Relaxed crystal structures

BaSi7N10 (Pc), relaxed in r2SCAN:
{"group": "Pc", "cell": {"a": 6.872, "b": 6.718, "c": 9.626, "beta": 106.22}, "sites": [["Ba", "2a", 0, 0.0946, 0], ["Si", "2a", 0.11, 0.3759, 0.3639], ["Si", "2a", 0.2929, 0.3654, 0.679], ["Si", "2a", 0.4199, 0.0269, 0.3434], ["Si", "2a", 0.4757, 0.3713, 0.9842], ["Si", "2a", 0.6027, 0.0276, 0.6555], ["Si", "2a", 0.6632, 0.3814, 0.2879], ["Si", "2a", 0.8505, 0.3939, 0.5988], ["N", "2a", 0.0715, 0.3884, 0.5398], ["N", "2a", 0.2151, 0.159, 0.3409], ["N", "2a", 0.2556, 0.4156, 0.8478], ["N", "2a", 0.3911, 0.1325, 0.6955], ["N", "2a", 0.4612, 0.4628, 0.1478], ["N", "2a", 0.5135, 0.1171, -0.0006], ["N", "2a", 0.6376, 0.1307, 0.3062], ["N", "2a", 0.6741, 0.4997, 0.9477], ["N", "2a", 0.8007, 0.1677, 0.6538], ["N", "2a", 0.8807, 0.4223, 0.2343]]}

LiBeSi3N5 (P21), relaxed in r2SCAN:
{"group": "P2_1", "cell": {"a": 7.852, "b": 4.787, "c": 5.068, "beta": 108.92}, "sites": [["Li", "2a", 0.2074, 0, 0.4375], ["Be", "2a", 0.4021, 0.0074, 0.041], ["Si", "2a", 0.5953, 0.0151, 0.6338], ["Si", "2a", 0.7887, 0.0166, 0.2173], ["Si", "2a", 0.0045, 0.0092, 0.8346], ["N", "2a", 0.1969, 0.4338, 0.4369], ["N", "2a", 0.4002, 0.3864, 0.0394], ["N", "2a", 0.5726, 0.372, 0.6329], ["N", "2a", 0.8021, 0.374, 0.1922], ["N", "2a", 0.0275, 0.3739, 0.8629]]}

SrBeSi2N4 (P-62c), relaxed in r2SCAN:
{"group": "P-62c", "cell": {"a": 4.86, "c": 9.425}, "sites": [["Sr", "2d", "2/3", "1/3", 0.25], ["Be", "2a", 0, 0, 0], ["Si", "4f", "1/3", "2/3", 0.07], ["N", "6g", 0.3371, 0, 0], ["N", "2c", "1/3", "2/3", 0.25]]}

BeSiN2 (P41212), relaxed in r2SCAN:
{"group": "P4_12_12", "cell": {"a": 4.916, "c": 5.727}, "sites": [["Si", "4a", 0.1706, 0.1706, 0], ["Be", "4a", 0.8215, 0.8215, 0], ["N", "8b", 0.1916, 0.8157, 0.0029]]}

BeSiN2 (Pna21), relaxed in r2SCAN:
{"group": "Pna2_1", "cell": {"a": 9.953, "b": 4.746, "c": 5.743}, "sites": [["Si", "4a", 0.0856, 0.3281, 0], ["Be", "4a", 0.0893, 0.322, 0.501], ["Si", "4a", 0.1665, 0.8283, 0.2504], ["Be", "4a", 0.1654, 0.8274, 0.7507], ["N", "4a", 0.0897, 0.6977, 0.0031], ["N", "4a", 0.0871, 0.7072, 0.4981], ["N", "4a", 0.1636, 0.1971, 0.2474], ["N", "4a", 0.1674, 0.2042, 0.7534]]}
